Relaxed structures: P42/mnm MnF2(100) on I-42m Zr3GeO8(001)

3 cells of MnF2(100) on 2 of Zr3GeO8(001), with [010] along [100]; the film is strained by +3.6% and +1.5% in the plane and −2.8% along its normal. The learned potential PET-MAD placed the film on the substrate, for up to three pairs of terminations. DFT then relaxed up to 6 Å on each side of the interface, with the rest of the substrate held and the rest of the film rigid, and the same atoms of each slab alone.

The interface (48 F, 8 Ge, 24 Mn, 64 O and 24 Zr atoms), relaxed in r2SCAN+rVV10:
168
Lattice="5.0088 0 0 0 10.0177 0 0 0 53.76" pbc="T T F"
O 1.163 1.177 7.163
O 3.839 3.853 7.164
O 1.163 6.186 7.163
O 3.839 8.861 7.164
Zr 2.498 0.009 8.12
Zr 5.004 2.514 8.121
Zr 2.498 5.018 8.12
Zr 5.004 7.523 8.121
O 3.505 1.508 9.013
O 1.502 3.511 9.011
O 3.505 6.516 9.013
O 1.502 8.52 9.011
O 1.074 1.077 9.838
O 3.936 3.934 9.838
O 1.074 6.085 9.838
O 3.936 8.943 9.838
Ge 0 0 10.749
Zr 2.503 2.506 10.725
Ge 0 5.009 10.749
Zr 2.503 7.514 10.725
O 3.93 1.078 11.661
O 1.079 3.932 11.662
O 3.93 6.087 11.661
O 1.079 8.941 11.662
O 1.519 1.519 12.405
O 3.49 3.49 12.405
O 1.519 6.528 12.405
O 3.49 8.499 12.405
Zr 2.504 0 13.356
Zr 0 2.504 13.356
Zr 2.504 5.009 13.356
Zr 0 7.513 13.356
O 4.023 0.986 14.308
O 0.986 4.023 14.308
O 4.023 5.994 14.308
O 0.986 9.032 14.308
O 1.435 1.435 15.033
O 3.573 3.573 15.033
O 1.435 6.444 15.033
O 3.573 8.582 15.033
Zr 0 0 15.97
Ge 2.504 2.504 15.97
Zr 0 5.009 15.97
Ge 2.504 7.513 15.97
O 3.573 1.435 16.907
O 1.435 3.573 16.907
O 3.573 6.444 16.907
O 1.435 8.582 16.907
O 0.986 0.986 17.632
O 4.023 4.023 17.632
O 0.986 5.994 17.632
O 4.023 9.032 17.632
Zr 2.504 0 18.583
Zr 0 2.504 18.583
Zr 2.504 5.009 18.583
Zr 0 7.513 18.583
O 3.49 1.519 19.535
O 1.519 3.49 19.535
O 3.49 6.528 19.535
O 1.519 8.499 19.535
O 1.069 1.069 20.26
O 3.94 3.94 20.26
O 1.069 6.078 20.26
O 3.94 8.949 20.26
Ge 0 0 21.197
Zr 2.504 2.504 21.197
Ge 0 5.009 21.197
Zr 2.504 7.513 21.197
O 3.93 1.052 22.136
O 1.081 3.947 22.111
O 3.926 6.076 22.105
O 1.06 8.952 22.134
O 1.501 6.529 22.833
O 1.505 1.523 22.893
O 3.482 3.468 22.895
O 3.467 8.48 22.904
Zr 2.468 5.005 23.772
Zr 0.006 7.506 23.819
Zr 2.466 10.004 23.801
Zr 4.979 2.476 23.87
O 0.975 4.019 24.709
O 4.006 5.971 24.691
O 3.92 0.972 24.797
O 0.968 9.051 24.766
O 1.383 6.43 25.431
O 1.252 1.482 25.59
O 3.639 3.522 25.639
O 3.626 8.532 25.638
Zr 4.948 0.003 26.441
Zr 0.002 5.065 26.392
Ge 2.507 7.389 26.436
Ge 2.441 2.5 26.491
O 1.436 3.717 27.281
O 3.496 6.209 27.252
O 1.429 8.442 27.34
O 3.27 1.27 27.422
F 0.796 5.947 28.182
F 0.417 0.363 28.355
Mn 1.754 4.44 29.318
Mn 1.614 7.787 29.284
Mn 2.035 1.207 29.422
F 0.593 2.72 29.502
F 3.068 2.954 29.935
F 2.835 9.373 29.95
F 2.674 6.209 30.115
F 0.157 7.822 30.648
F 0.348 4.776 30.807
F 0.623 0.839 31.021
Mn 4.553 2.797 31.367
Mn 4.247 9.501 31.63
Mn 4.144 6.155 31.674
F 3.23 1.206 32.287
F 3.237 4.414 32.401
F 3.186 7.866 32.406
F 0.774 2.821 33.003
F 0.717 6.185 33.054
F 0.667 9.442 33.154
Mn 1.754 1.141 33.882
Mn 1.754 4.481 33.882
Mn 1.754 7.82 33.882
F 2.736 2.811 34.803
F 2.736 6.15 34.803
F 2.736 9.489 34.803
F 0.232 1.141 35.31
F 0.232 4.481 35.31
F 0.232 7.82 35.31
Mn 4.259 2.811 36.232
Mn 4.259 6.15 36.232
Mn 4.259 9.489 36.232
F 3.277 1.141 37.153
F 3.277 4.481 37.153
F 3.277 7.82 37.153
F 0.772 2.811 37.66
F 0.772 6.15 37.66
F 0.772 9.489 37.66
Mn 1.754 1.141 38.582
Mn 1.754 4.481 38.582
Mn 1.754 7.82 38.582
F 2.736 2.811 39.503
F 2.736 6.15 39.503
F 2.736 9.489 39.503
F 0.232 1.141 40.01
F 0.232 4.481 40.01
F 0.232 7.82 40.01
Mn 4.259 2.811 40.932
Mn 4.259 6.15 40.932
Mn 4.259 9.489 40.932
F 3.277 1.141 41.853
F 3.277 4.481 41.853
F 3.277 7.82 41.853
F 0.772 2.811 42.36
F 0.772 6.15 42.36
F 0.772 9.489 42.36
Mn 1.754 1.141 43.282
Mn 1.754 4.481 43.282
Mn 1.754 7.82 43.282
F 2.736 2.811 44.203
F 2.736 6.15 44.203
F 2.736 9.489 44.203
F 0.232 1.141 44.71
F 0.232 4.481 44.71
F 0.232 7.82 44.71
Mn 4.259 2.811 45.632
Mn 4.259 6.15 45.632
Mn 4.259 9.489 45.632
F 3.277 1.141 46.553
F 3.277 4.481 46.553
F 3.277 7.82 46.553

The strained slab of P42/mnm MnF2(100) alone (48 F and 24 Mn atoms), relaxed in r2SCAN+rVV10:
72
Lattice="5.0088 0 0 0 10.0177 0 0 0 32" pbc="T T F"
F 0.71 2.89 6.895
F 0.71 6.229 6.895
F 0.71 9.569 6.895
Mn 1.404 1.22 7.792
Mn 1.404 4.56 7.791
Mn 1.403 7.899 7.791
F 2.514 2.89 8.666
F 2.514 6.229 8.667
F 2.513 9.568 8.669
F 4.963 1.218 9.252
F 4.962 4.558 9.251
F 4.962 7.897 9.252
Mn 3.973 2.889 10.145
Mn 3.973 6.228 10.145
Mn 3.973 9.567 10.146
F 3.004 1.219 11.054
F 3.005 4.558 11.055
F 3.004 7.897 11.054
F 0.509 2.889 11.56
F 0.51 6.229 11.56
F 0.51 9.568 11.559
Mn 1.489 1.22 12.475
Mn 1.489 4.559 12.475
Mn 1.489 7.898 12.475
F 2.471 2.889 13.396
F 2.471 6.229 13.396
F 2.471 9.568 13.396
F 4.975 1.22 13.903
F 4.975 4.559 13.903
F 4.975 7.898 13.903
Mn 3.993 2.889 14.825
Mn 3.993 6.229 14.825
Mn 3.993 9.568 14.825
F 3.011 1.22 15.746
F 3.011 4.559 15.746
F 3.011 7.898 15.746
F 0.507 2.889 16.253
F 0.507 6.229 16.253
F 0.507 9.568 16.253
Mn 1.489 1.22 17.175
Mn 1.489 4.559 17.175
Mn 1.489 7.898 17.175
F 2.471 2.889 18.096
F 2.471 6.229 18.096
F 2.471 9.568 18.096
F 4.975 1.22 18.604
F 4.975 4.559 18.604
F 4.975 7.898 18.604
Mn 3.993 2.889 19.525
Mn 3.993 6.229 19.525
Mn 3.993 9.568 19.525
F 3.011 1.22 20.447
F 3.011 4.559 20.447
F 3.011 7.898 20.447
F 0.507 2.889 20.953
F 0.507 6.229 20.953
F 0.507 9.568 20.953
Mn 1.489 1.22 21.875
Mn 1.489 4.559 21.875
Mn 1.489 7.898 21.875
F 2.471 2.889 22.797
F 2.471 6.229 22.797
F 2.471 9.568 22.797
F 4.975 1.22 23.303
F 4.975 4.559 23.303
F 4.975 7.898 23.303
Mn 3.993 2.889 24.225
Mn 3.993 6.229 24.225
Mn 3.993 9.568 24.225
F 3.011 1.22 25.146
F 3.011 4.559 25.146
F 3.011 7.898 25.146

The interface (48 F, 8 Ge, 24 Mn, 64 O and 24 Zr atoms), relaxed in r2SCAN+rVV10:
168
Lattice="5.0088 0 0 0 10.0177 0 0 0 53.76" pbc="T T F"
O 1.334 1.342 7.009
O 3.663 3.671 7.008
O 1.334 6.351 7.009
O 3.663 8.68 7.008
Ge 2.499 2.505 7.715
Ge 2.499 7.514 7.715
Zr 5.003 0.002 7.945
Zr 5.003 5.011 7.945
O 3.58 1.425 8.676
O 1.418 3.585 8.677
O 3.58 6.434 8.676
O 1.418 8.594 8.677
O 0.961 0.966 9.611
O 4.038 4.044 9.61
O 0.961 5.975 9.611
O 4.038 9.053 9.61
Zr 2.501 0.003 10.501
Zr 5.007 2.507 10.501
Zr 2.501 5.012 10.501
Zr 5.007 7.516 10.501
O 3.478 1.532 11.431
O 1.53 3.48 11.43
O 3.478 6.541 11.431
O 1.53 8.489 11.43
O 1.069 1.069 12.193
O 3.94 3.94 12.193
O 1.069 6.078 12.193
O 3.94 8.949 12.193
Ge 0 0 13.13
Zr 2.504 2.504 13.13
Ge 0 5.009 13.13
Zr 2.504 7.513 13.13
O 3.94 1.069 14.067
O 1.069 3.94 14.067
O 3.94 6.078 14.067
O 1.069 8.949 14.067
O 1.519 1.519 14.792
O 3.49 3.49 14.792
O 1.519 6.528 14.792
O 3.49 8.499 14.792
Zr 2.504 0 15.744
Zr 0 2.504 15.744
Zr 2.504 5.009 15.744
Zr 0 7.513 15.744
O 4.023 0.986 16.696
O 0.986 4.023 16.696
O 4.023 5.994 16.696
O 0.986 9.032 16.696
O 1.435 1.435 17.421
O 3.573 3.573 17.421
O 1.435 6.444 17.421
O 3.573 8.582 17.421
Zr 0 0 18.358
Ge 2.504 2.504 18.358
Zr 0 5.009 18.358
Ge 2.504 7.513 18.358
O 3.573 1.435 19.294
O 1.435 3.573 19.294
O 3.573 6.444 19.294
O 1.435 8.582 19.294
O 0.986 0.986 20.019
O 4.023 4.023 20.019
O 0.986 5.994 20.019
O 4.023 9.032 20.019
Zr 2.504 0 20.971
Zr 0 2.504 20.971
Zr 2.504 5.009 20.971
Zr 0 7.513 20.971
O 3.441 1.577 21.908
O 1.459 3.534 21.927
O 3.459 6.565 21.909
O 1.488 8.522 21.916
O 3.879 9.003 22.627
O 1.032 1.117 22.665
O 3.829 4.015 22.695
O 1.047 6.112 22.699
Ge 4.942 0.051 23.563
Zr 2.42 2.573 23.614
Ge 4.929 5.076 23.6
Zr 2.47 7.537 23.595
O 3.908 1.175 24.482
O 0.919 3.928 24.491
O 3.941 6.219 24.503
O 0.99 8.964 24.468
O 3.425 8.624 25.172
O 1.481 1.55 25.32
O 3.318 3.625 25.409
O 1.506 6.563 25.477
Zr 4.907 2.553 26.104
Zr 4.934 7.693 26.147
Zr 2.453 0.014 26.215
Zr 2.363 5.048 26.473
O 0.979 9.087 27.123
O 3.806 1.251 27.209
O 0.8 3.913 27.163
O 3.943 6.318 27.203
F 3.447 8.783 27.811
F 2.51 5.005 28.616
Mn 3.656 6.994 29.149
Mn 3.786 0.438 29.178
F 2.46 2.166 29.299
Mn 3.797 3.679 29.601
F 4.924 1.994 29.975
F 4.778 5.445 30.05
F 4.662 8.664 30.054
F 2.167 7.058 30.537
F 2.328 0.098 30.632
F 2.468 3.887 31.123
Mn 1.452 1.993 31.348
Mn 1.194 5.41 31.619
Mn 1.154 8.717 31.554
F 0.238 0.443 32.343
F 0.124 3.682 32.264
F 0.204 7.061 32.409
F 2.726 2.016 32.97
F 2.71 8.727 32.974
F 2.658 5.47 33.092
Mn 3.728 0.399 33.843
Mn 3.728 3.738 33.843
Mn 3.728 7.077 33.843
F 4.71 2.068 34.764
F 4.71 5.407 34.764
F 4.71 8.747 34.764
F 2.206 0.399 35.271
F 2.206 3.738 35.271
F 2.206 7.077 35.271
Mn 1.224 2.068 36.193
Mn 1.224 5.407 36.193
Mn 1.224 8.747 36.193
F 0.242 0.399 37.114
F 0.242 3.738 37.114
F 0.242 7.077 37.114
F 2.746 2.068 37.621
F 2.746 5.407 37.621
F 2.746 8.747 37.621
Mn 3.728 0.399 38.543
Mn 3.728 3.738 38.543
Mn 3.728 7.077 38.543
F 4.71 2.068 39.464
F 4.71 5.407 39.464
F 4.71 8.747 39.464
F 2.206 0.399 39.971
F 2.206 3.738 39.971
F 2.206 7.077 39.971
Mn 1.224 2.068 40.893
Mn 1.224 5.407 40.893
Mn 1.224 8.747 40.893
F 0.242 0.399 41.814
F 0.242 3.738 41.814
F 0.242 7.077 41.814
F 2.746 2.068 42.321
F 2.746 5.407 42.321
F 2.746 8.747 42.321
Mn 3.728 0.399 43.243
Mn 3.728 3.738 43.243
Mn 3.728 7.077 43.243
F 4.71 2.068 44.164
F 4.71 5.407 44.164
F 4.71 8.747 44.164
F 2.206 0.399 44.671
F 2.206 3.738 44.671
F 2.206 7.077 44.671
Mn 1.224 2.068 45.593
Mn 1.224 5.407 45.593
Mn 1.224 8.747 45.593
F 0.242 0.399 46.514
F 0.242 3.738 46.514
F 0.242 7.077 46.514
